Relaxed point defects in AlSbO4 (I41md)

Each is one defect in a periodic cell, named by the atoms that it adds and removes. Nearby atoms may have rearranged, and its site needn't be the most stable one. Unless it was free, the lattice is the bulk crystal's, which may come from another functional.

Sb in place of one Al atom (Al15O64Sb17, charge +2), loosely relaxed in r2SCAN:
96
Lattice="6.4177 -6.4177 5.9514 6.4177 6.4177 5.9514 -6.4177 -6.4177 5.9514" pbc="T T T"
O 1.24 0.001 1.503
O 0 -1.977 2.936
O 3.212 -1.273 3.009
O 3.212 1.275 3.009
Sb 0 0.001 3.102
O -1.992 -3.211 4.423
O 1.992 -3.211 4.423
O 4.443 -3.221 4.421
Al 3.221 0 4.427
O 4.443 3.222 4.421
Sb 0 -3.208 4.514
O 1.29 0 4.528
O -3.246 -5.205 5.91
O 3.247 -5.205 5.911
O 3.226 -1.22 5.907
Al 0 0 5.912
O 3.227 1.221 5.907
O 0 -4.485 5.983
O 6.417 -4.455 5.986
Sb 3.21 -3.202 5.997
O 0 -1.928 5.987
O 6.418 -1.937 5.985
O 6.417 1.938 5.984
Sb 3.21 3.203 5.997
O 6.417 4.456 5.986
O -1.201 -6.418 7.384
O 1.201 -6.417 7.384
Al 0 -3.208 7.381
Al 6.417 -3.159 7.431
O 1.237 0.001 7.365
O 5.208 -0.001 7.395
O 7.628 0 7.394
Al 6.417 3.16 7.431
Sb -3.145 -6.418 7.49
Sb 3.144 -6.418 7.49
O 5.178 -6.417 7.454
O -1.936 -3.21 7.474
O 1.936 -3.209 7.474
O 4.495 -3.212 7.473
Sb 3.231 0.001 7.477
O 4.495 3.213 7.472
O 0 -8.395 8.85
O 0 -4.44 8.85
O 6.418 -4.44 8.888
Al 3.213 -3.204 8.886
O 0 -1.979 8.889
O 6.418 -1.982 8.897
Sb 0 0 8.864
O 6.418 1.983 8.897
Al 3.213 3.206 8.886
O 3.205 -7.691 8.96
Sb -0.001 -6.418 8.967
O 3.205 -5.143 8.96
O 3.212 -1.269 8.963
O 9.623 -1.27 8.962
Sb 6.419 0.001 8.967
O 3.213 1.271 8.963
O 9.623 1.271 8.962
Sb 0 -9.565 10.418
O 1.974 -9.639 10.373
O -1.27 -6.417 10.444
O 1.269 -6.417 10.444
Al 3.196 -6.417 10.378
Sb 0 -3.27 10.418
O 1.974 -3.197 10.373
O 4.425 -3.205 10.375
O 8.41 -3.206 10.374
O 1.288 0.001 10.389
Al 3.291 0.001 10.367
Al 9.548 0 10.366
O 5.128 -6.417 10.479
Sb 6.418 -3.209 10.466
O 5.154 0.001 10.455
O 7.683 0 10.455
Sb 3.208 -9.62 11.948
O 3.191 -7.638 11.858
Al 0 -6.417 11.862
O 3.192 -5.197 11.858
O 6.418 -4.489 11.939
Sb 3.208 -3.215 11.949
O 6.418 -1.931 11.935
O 3.171 -1.212 11.861
O 9.664 -1.213 11.862
Sb 0 0.001 11.87
Al 6.418 0.001 11.856
O 5.182 -6.418 13.316
Al 6.417 -3.21 13.333
O 1.922 -9.63 13.424
Sb 3.188 -6.417 13.427
O 1.922 -3.204 13.424
O 4.482 -3.208 13.425
O 8.353 -3.208 13.426
Al 3.205 -9.622 14.837
O 6.417 -4.439 14.841
Al 3.205 -3.212 14.837
O 5.126 -6.418 16.34
